Relaxed structures from a DFT study of dicobalt hexacarbonyl tert-butylacetylene adsorbed on bare anatase TiO2(101)

They can include metastable forms and reference structures, such as a clean host or a free molecule. Learned potentials proposed many of the starting structures, and made any amorphous part.

A slab (12 C, 2 Co, 10 H, 166 O and 80 Ti atoms), relaxed in r2SCAN+rVV10 with the first 60 atoms held:
270
Lattice="15.2732 0 0 -6.3596 12.6643 0 0 0 37" pbc="T T F"
O 1.022 1.132 5
O 8.659 1.132 5
O -1.777 3.665 5
O 5.859 3.665 5
O 3.06 6.198 5
O 10.697 6.198 5
O 0.261 8.731 5
O 7.897 8.731 5
O -2.538 11.264 5
O 5.098 11.264 5
O 3.832 1.424 5.66
O 11.469 1.424 5.66
O 1.033 3.957 5.66
O 8.669 3.957 5.66
O -1.767 6.49 5.66
O 5.87 6.49 5.66
O 3.071 9.023 5.66
O 10.707 9.023 5.66
O 0.272 11.556 5.66
O 7.908 11.556 5.66
Ti 2.092 2.314 5.878
Ti 9.729 2.314 5.878
Ti -0.707 4.847 5.878
Ti 6.929 4.847 5.878
Ti -3.506 7.38 5.878
Ti 4.13 7.38 5.878
Ti 1.331 9.913 5.878
Ti 8.968 9.913 5.878
Ti -1.468 12.445 5.878
Ti 6.168 12.445 5.878
Ti 0.23 0.257 6.408
Ti 7.866 0.257 6.408
O 6.208 1.238 6.402
O 13.845 1.238 6.402
Ti 5.067 2.79 6.408
Ti 12.704 2.79 6.408
O 3.409 3.77 6.402
O 11.046 3.77 6.402
Ti 2.268 5.323 6.408
Ti 9.905 5.323 6.408
O 0.61 6.303 6.402
O 8.247 6.303 6.402
Ti -0.531 7.856 6.408
Ti 7.105 7.856 6.408
O -2.189 8.836 6.402
O 5.447 8.836 6.402
Ti -3.331 10.389 6.408
Ti 4.306 10.389 6.408
O -4.988 11.369 6.402
O 2.648 11.369 6.402
O 1.455 1.611 7.378
O 9.092 1.611 7.378
O -1.344 4.144 7.378
O 6.293 4.144 7.378
O 3.494 6.676 7.378
O 11.13 6.676 7.378
O 0.694 9.209 7.378
O 8.331 9.209 7.378
O -2.105 11.742 7.378
O 5.532 11.742 7.378
O 12.419 2.475 8.448
O 9.62 5.006 8.449
O -0.816 7.538 8.45
O 6.82 7.538 8.448
O -3.614 10.072 8.448
O 4.021 10.072 8.447
O 1.22 12.605 8.448
O 8.86 12.606 8.448
O 4.78 2.471 8.453
O 1.982 5.004 8.453
Ti 1.118 1.236 9.318
Ti 8.751 1.237 9.321
Ti -1.68 3.768 9.321
Ti 5.95 3.765 9.322
Ti 3.152 6.298 9.323
Ti 10.793 6.3 9.321
Ti 0.356 8.834 9.322
Ti 7.992 8.832 9.32
Ti -2.443 11.368 9.321
Ti 5.191 11.369 9.32
O 2.783 0.265 9.386
O 10.419 0.266 9.384
O -0.014 2.798 9.386
O 7.619 2.798 9.386
O 4.82 5.329 9.387
O 12.46 5.331 9.385
O 2.022 7.863 9.385
O 9.66 7.863 9.384
O -0.777 10.397 9.385
O 6.859 10.396 9.384
O 5.189 0.111 9.928
O 12.826 0.113 9.919
O 2.391 2.643 9.93
O 10.026 2.645 9.923
O -0.407 5.176 9.929
O 7.227 5.177 9.922
O -3.206 7.71 9.924
O 4.429 7.709 9.923
O 1.63 10.243 9.923
O 9.267 10.242 9.919
Ti 4.045 1.659 9.999
Ti 11.682 1.663 9.985
Ti 1.248 4.193 9.996
Ti 8.882 4.196 9.987
Ti -1.551 6.727 9.989
Ti 6.084 6.726 9.987
Ti -4.353 9.258 9.986
Ti 3.286 9.258 9.986
Ti 0.487 11.792 9.988
Ti 8.119 11.789 9.985
O 0.404 0.449 10.846
O 8.037 0.45 10.845
O 12.879 2.981 10.845
O 2.439 5.512 10.85
O 10.078 5.513 10.845
O -0.357 8.046 10.846
O 7.279 8.045 10.844
O -3.158 10.581 10.846
O 4.476 10.582 10.844
O 5.237 2.98 10.85
O 11.4 1.347 11.949
O 10.636 8.944 11.949
O 7.837 11.475 11.942
O 3.756 1.342 11.967
O 0.963 3.871 11.966
O 8.598 3.881 11.953
O -1.835 6.411 11.955
O 5.8 6.41 11.952
O 3.001 8.943 11.95
O 0.202 11.477 11.953
Ti 0.123 0.136 12.795
Ti 7.751 0.137 12.811
Ti 4.948 2.66 12.816
Ti 12.597 2.667 12.809
Ti 2.153 5.192 12.818
Ti 9.795 5.196 12.81
Ti -0.641 7.73 12.812
Ti 6.995 7.729 12.809
Ti -3.438 10.266 12.804
Ti 4.19 10.268 12.807
O 6.607 1.684 12.879
O 14.251 1.683 12.878
O 3.81 4.214 12.88
O 11.451 4.216 12.873
O 1.012 6.745 12.878
O 8.65 6.747 12.871
O -1.784 9.282 12.872
O 5.847 9.28 12.864
O -4.584 11.814 12.881
O 3.047 11.816 12.873
O 1.378 1.523 13.44
O 9.015 1.533 13.405
O -1.417 4.061 13.418
O 6.217 4.062 13.415
O 3.42 6.593 13.412
O 11.058 6.593 13.411
O 0.622 9.126 13.412
O 8.256 9.124 13.411
O -2.179 11.657 13.423
O 5.453 11.662 13.408
Ti 3.047 0.554 13.508
Ti 10.682 0.563 13.47
Ti 0.249 3.09 13.501
Ti 7.882 3.096 13.478
Ti -2.549 5.625 13.479
Ti 5.086 5.623 13.477
Ti 2.289 8.154 13.475
Ti 9.923 8.154 13.472
Ti -0.509 10.688 13.477
Ti 7.114 10.682 13.465
O 11.854 1.86 14.345
O 6.26 6.921 14.348
O -4.169 9.442 14.341
O 3.457 9.455 14.346
O 8.291 11.981 14.328
O 4.219 1.858 14.36
O 1.423 4.385 14.362
O 9.057 4.39 14.35
O -1.374 6.917 14.352
O 0.658 11.991 14.351
O 10.334 0.205 15.412
O -0.107 2.734 15.449
O 7.549 2.722 15.423
O 12.386 5.25 15.425
O 4.751 5.257 15.422
O 1.956 7.783 15.42
O 9.598 7.773 15.42
O -0.833 10.309 15.42
O 6.777 10.312 15.405
O 2.727 0.174 15.453
Ti 8.038 11.686 16.325
O 5.596 0.564 16.401
O 13.23 0.566 16.366
Ti 3.933 1.541 16.401
Ti 11.58 1.543 16.385
O 2.796 3.096 16.405
O 10.43 3.098 16.392
Ti 1.134 4.066 16.41
Ti 8.774 4.08 16.395
O 0.002 5.623 16.404
O 7.639 5.635 16.398
Ti -1.657 6.6 16.396
Ti 5.981 6.618 16.39
O -2.793 8.151 16.39
O 4.842 8.171 16.39
Ti -4.447 9.149 16.366
Ti 3.184 9.147 16.384
O 2.033 10.697 16.395
O 9.692 10.697 16.351
Ti 0.375 11.675 16.394
Ti 6.91 2.021 16.921
Ti 11.745 4.549 16.923
Ti 4.118 4.555 16.922
Ti 1.325 7.082 16.922
Ti 8.958 7.092 16.927
Ti -1.474 9.604 16.915
Ti 6.159 9.626 16.927
Ti 3.347 12.156 16.906
Ti -0.734 2.012 16.956
Ti -4.278 12.142 16.975
O 0.343 0.385 17.077
O 7.969 0.376 17.15
O 5.175 2.912 17.148
O 7.223 7.986 17.118
O -3.206 10.494 17.124
O 4.416 10.527 17.105
O 12.796 2.905 17.156
O 2.376 5.439 17.156
O 10.011 5.442 17.157
O -0.42 7.964 17.153
O 3.156 0.683 17.823
O 10.794 0.655 17.797
O 0.352 3.193 17.825
O 7.983 3.202 17.802
O -2.453 5.728 17.805
O 5.187 5.742 17.799
O 2.392 8.272 17.796
O 10.025 8.295 17.795
O -0.416 10.796 17.801
O 7.276 10.817 17.759
O -4.994 11.428 19.168
O 13.778 0.815 19.375
O 5.533 9.222 19.42
O 8.127 7.373 20.025
C 9.715 10.823 19.965
C 7.179 12.576 20.037
C 5.984 10.014 20.122
C 8.389 8.38 20.494
Co 6.788 11.219 21.133
Co 8.871 9.943 21.233
H 0.396 1.037 21.369
H 1.751 0.021 21.882
C 5.412 11.889 21.99
C 0.928 0.644 22.236
C 10.233 9.334 22.153
C 8.252 11.38 22.434
C 7.56 10.25 22.635
O 4.51 12.305 22.553
O -4.149 8.917 22.732
H 1.355 1.49 22.778
H 13.615 1.243 22.884
C 8.912 12.518 23.155
H 7.137 9.633 23.411
C 14.173 0.78 23.699
H -4.751 11.3 23.984
H 13.473 0.232 24.332
H -0.645 1.572 24.296
C -5.558 11.945 24.333
H 1.248 0.098 24.902
H 9.073 11.369 25.002

A slab (160 O and 80 Ti atoms), relaxed in r2SCAN+rVV10 with the first 60 atoms held:
240
Lattice="15.2732 0 0 -6.3596 12.6643 0 0 0 30" pbc="T T F"
O 1.022 1.132 5
O 8.659 1.132 5
O -1.777 3.665 5
O 5.859 3.665 5
O 3.06 6.198 5
O 10.697 6.198 5
O 0.261 8.731 5
O 7.897 8.731 5
O -2.538 11.264 5
O 5.098 11.264 5
O 3.832 1.424 5.66
O 11.469 1.424 5.66
O 1.033 3.957 5.66
O 8.669 3.957 5.66
O -1.767 6.49 5.66
O 5.87 6.49 5.66
O 3.071 9.023 5.66
O 10.707 9.023 5.66
O 0.272 11.556 5.66
O 7.908 11.556 5.66
Ti 2.092 2.314 5.878
Ti 9.729 2.314 5.878
Ti -0.707 4.847 5.878
Ti 6.929 4.847 5.878
Ti -3.506 7.38 5.878
Ti 4.13 7.38 5.878
Ti 1.331 9.913 5.878
Ti 8.968 9.913 5.878
Ti -1.468 12.445 5.878
Ti 6.168 12.445 5.878
Ti 0.23 0.257 6.408
Ti 7.866 0.257 6.408
O 6.208 1.238 6.402
O 13.845 1.238 6.402
Ti 5.067 2.79 6.408
Ti 12.704 2.79 6.408
O 3.409 3.77 6.402
O 11.046 3.77 6.402
Ti 2.268 5.323 6.408
Ti 9.905 5.323 6.408
O 0.61 6.303 6.402
O 8.247 6.303 6.402
Ti -0.531 7.856 6.408
Ti 7.105 7.856 6.408
O -2.189 8.836 6.402
O 5.447 8.836 6.402
Ti -3.331 10.389 6.408
Ti 4.306 10.389 6.408
O -4.988 11.369 6.402
O 2.648 11.369 6.402
O 1.455 1.611 7.378
O 9.092 1.611 7.378
O -1.344 4.144 7.378
O 6.293 4.144 7.378
O 3.494 6.676 7.378
O 11.13 6.676 7.378
O 0.694 9.209 7.378
O 8.331 9.209 7.378
O -2.105 11.742 7.378
O 5.532 11.742 7.378
O 4.782 2.473 8.449
O 12.418 2.473 8.449
O 1.983 5.006 8.448
O 9.619 5.006 8.449
O -0.817 7.538 8.448
O 6.82 7.538 8.449
O -3.616 10.072 8.449
O 4.021 10.071 8.448
O 1.221 12.604 8.448
O 8.858 12.604 8.449
Ti 1.116 1.235 9.322
Ti 8.752 1.235 9.321
Ti -1.684 3.768 9.322
Ti 5.953 3.768 9.322
Ti 3.154 6.301 9.322
Ti 10.79 6.301 9.322
Ti 0.355 8.834 9.322
Ti 7.991 8.833 9.322
Ti -2.445 11.367 9.322
Ti 5.192 11.366 9.322
O 2.783 0.265 9.385
O 10.419 0.265 9.385
O -0.017 2.798 9.385
O 7.62 2.798 9.385
O 4.821 5.33 9.385
O 12.457 5.33 9.385
O 2.021 7.863 9.385
O 9.658 7.863 9.385
O -0.778 10.396 9.385
O 6.859 10.396 9.385
O 5.189 0.111 9.923
O 12.827 0.111 9.923
O 2.391 2.644 9.923
O 10.027 2.644 9.923
O -0.409 5.177 9.923
O 7.228 5.177 9.923
O -3.208 7.71 9.923
O 4.428 7.71 9.923
O 1.629 10.243 9.923
O 9.266 10.243 9.923
Ti 4.046 1.661 9.987
Ti 11.682 1.661 9.987
Ti 1.246 4.194 9.987
Ti 8.883 4.194 9.987
Ti -1.553 6.726 9.987
Ti 6.084 6.727 9.988
Ti -4.352 9.259 9.988
Ti 3.284 9.259 9.987
Ti 0.485 11.792 9.987
Ti 8.122 11.792 9.987
O 0.401 0.448 10.846
O 8.037 0.448 10.845
O 5.238 2.981 10.846
O 12.875 2.98 10.846
O 2.439 5.513 10.846
O 10.075 5.513 10.846
O -0.361 8.046 10.846
O 7.277 8.046 10.846
O -3.16 10.579 10.846
O 4.477 10.579 10.846
O 3.759 1.343 11.953
O 11.396 1.343 11.952
O 0.96 3.875 11.952
O 8.596 3.876 11.952
O -1.839 6.409 11.952
O 5.798 6.409 11.953
O 2.999 8.942 11.952
O 10.635 8.942 11.953
O 0.199 11.475 11.952
O 7.836 11.474 11.952
Ti 0.115 0.13 12.811
Ti 7.752 0.13 12.811
Ti 4.952 2.663 12.811
Ti 12.588 2.663 12.811
Ti 2.153 5.196 12.811
Ti 9.789 5.196 12.811
Ti -0.647 7.729 12.811
Ti 6.99 7.728 12.812
Ti -3.446 10.262 12.811
Ti 4.192 10.261 12.811
O 6.607 1.68 12.875
O 14.244 1.679 12.875
O 3.808 4.213 12.875
O 11.444 4.212 12.874
O 1.009 6.745 12.874
O 8.645 6.745 12.875
O -1.791 9.278 12.875
O 5.846 9.278 12.875
O -4.59 11.811 12.876
O 3.047 11.811 12.874
O 1.378 1.526 13.414
O 9.014 1.526 13.413
O -1.421 4.059 13.413
O 6.215 4.059 13.414
O 3.416 6.592 13.413
O 11.052 6.592 13.413
O 0.617 9.125 13.412
O 8.253 9.124 13.414
O -2.183 11.657 13.414
O 5.454 11.657 13.413
Ti 3.045 0.556 13.477
Ti 10.681 0.555 13.476
Ti 0.245 3.088 13.476
Ti 7.882 3.088 13.476
Ti -2.554 5.621 13.476
Ti 5.083 5.621 13.477
Ti 2.283 8.154 13.476
Ti 9.92 8.155 13.477
Ti -0.516 10.687 13.476
Ti 7.122 10.688 13.477
O 11.852 1.85 14.349
O 1.417 4.384 14.349
O 9.052 4.384 14.349
O -1.383 6.917 14.349
O 6.254 6.917 14.35
O 3.455 9.449 14.349
O 0.655 11.983 14.349
O 8.292 11.982 14.35
O 4.215 1.851 14.35
O -4.183 9.449 14.35
O 2.705 0.178 15.421
O 10.341 0.178 15.419
O -0.094 2.712 15.42
O 7.542 2.712 15.42
O 4.743 5.245 15.42
O 12.379 5.245 15.419
O 1.944 7.777 15.42
O 9.58 7.777 15.421
O -0.855 10.311 15.42
O 6.781 10.309 15.42
O 5.587 0.553 16.393
O 13.225 0.553 16.393
Ti 3.93 1.535 16.392
Ti 11.566 1.535 16.391
O 2.788 3.086 16.393
O 10.425 3.086 16.392
Ti 1.131 4.067 16.391
Ti 8.767 4.067 16.391
O -0.011 5.619 16.392
O 7.626 5.619 16.393
Ti -1.669 6.6 16.391
Ti 5.968 6.6 16.392
O -2.81 8.152 16.393
O 4.826 8.152 16.393
Ti -4.468 9.133 16.392
Ti 3.169 9.133 16.391
O 2.027 10.685 16.392
O 9.664 10.684 16.393
Ti 0.37 11.666 16.391
Ti 8.006 11.666 16.392
Ti -0.732 2.009 16.919
Ti 6.905 2.009 16.919
Ti 4.105 4.542 16.919
Ti 11.742 4.542 16.918
Ti 1.306 7.075 16.918
Ti 8.943 7.075 16.92
Ti -1.493 9.608 16.919
Ti 6.144 9.608 16.92
Ti -4.292 12.14 16.92
Ti 3.344 12.14 16.919
O 0.327 0.365 17.143
O 7.964 0.366 17.141
O 5.164 2.898 17.142
O 12.802 2.899 17.141
O 2.366 5.432 17.141
O 10.002 5.431 17.141
O -0.434 7.965 17.141
O 7.203 7.964 17.142
O -3.233 10.496 17.143
O 4.403 10.497 17.141
O 3.137 0.658 17.799
O 10.774 0.659 17.797
O 0.338 3.192 17.797
O 7.975 3.191 17.798
O -2.461 5.724 17.797
O 5.175 5.724 17.799
O 2.376 8.258 17.797
O 10.013 8.257 17.799
O -0.423 10.79 17.798
O 7.213 10.79 17.799
